Relaxed crystal structures

RaAcTl2 (Fm-3m), relaxed in r2SCAN:
{"group": "Fm-3m", "cell": {"a": 8.501}, "sites": [["Ra", "4a", 0, 0, 0], ["Ac", "4b", 0.5, 0.5, 0.5], ["Tl", "8c", 0.25, 0.25, 0.25]]}

RaAcTl2 (Amm2), relaxed in r2SCAN:
{"group": "Amm2", "cell": {"a": 4.978, "b": 4.949, "c": 13.232}, "sites": [["Ra", "2a", 0, 0, 0.13], ["Ac", "2b", 0.5, 0, 0.861], ["Tl", "2a", 0, 0, 0.4034], ["Tl", "2b", 0.5, 0, 0.555]]}

SrAcTl2 (Amm2), relaxed in r2SCAN:
{"group": "Amm2", "cell": {"a": 4.865, "b": 4.812, "c": 12.419}, "sites": [["Sr", "2a", 0, 0, 0.13], ["Ac", "2b", 0.5, 0, 0.858], ["Tl", "2a", 0, 0, 0.4128], ["Tl", "2b", 0.5, 0, 0.5758]]}

RaAcTl2 (P4/mmm), relaxed in r2SCAN:
{"group": "P4/mmm", "cell": {"a": 4.264, "c": 8.493}, "sites": [["Ra", "1a", 0, 0, 0], ["Ac", "1b", 0, 0, 0.5], ["Tl", "2h", 0.5, 0.5, 0.2799]]}

BaAcTl2 (P4/mmm), relaxed in r2SCAN:
{"group": "P4/mmm", "cell": {"a": 4.209, "c": 8.367}, "sites": [["Ba", "1a", 0, 0, 0], ["Ac", "1b", 0, 0, 0.5], ["Tl", "2h", 0.5, 0.5, 0.2697]]}

BaAcTl2 (Amm2), relaxed in r2SCAN:
{"group": "Amm2", "cell": {"a": 4.963, "b": 4.914, "c": 12.755}, "sites": [["Ba", "2a", 0, 0, 0.13], ["Ac", "2b", 0.5, 0, 0.8596], ["Tl", "2a", 0, 0, 0.4082], ["Tl", "2b", 0.5, 0, 0.5656]]}

BaAcTl2 (Amm2), no spin, relaxed in r2SCAN:
{"group": "Amm2", "cell": {"a": 4.964, "b": 4.912, "c": 12.76}, "sites": [["Ba", "2a", 0, 0, 0], ["Ac", "2b", 0.5, 0, 0.2704], ["Tl", "2a", 0, 0, 0.7218], ["Tl", "2b", 0.5, 0, 0.5644]]}

BaAcTl2 (P4/mmm), relaxed in r2SCAN:
{"group": "P4/mmm", "cell": {"a": 5.956, "c": 4.137}, "sites": [["Ba", "1a", 0, 0, 0], ["Ac", "1c", 0.5, 0.5, 0], ["Tl", "2e", 0, 0.5, 0.5]]}

RaAcIn2 (P4/mmm), relaxed in r2SCAN:
{"group": "P4/mmm", "cell": {"a": 4.274, "c": 8.426}, "sites": [["Ra", "1a", 0, 0, 0], ["Ac", "1b", 0, 0, 0.5], ["In", "2h", 0.5, 0.5, 0.2841]]}
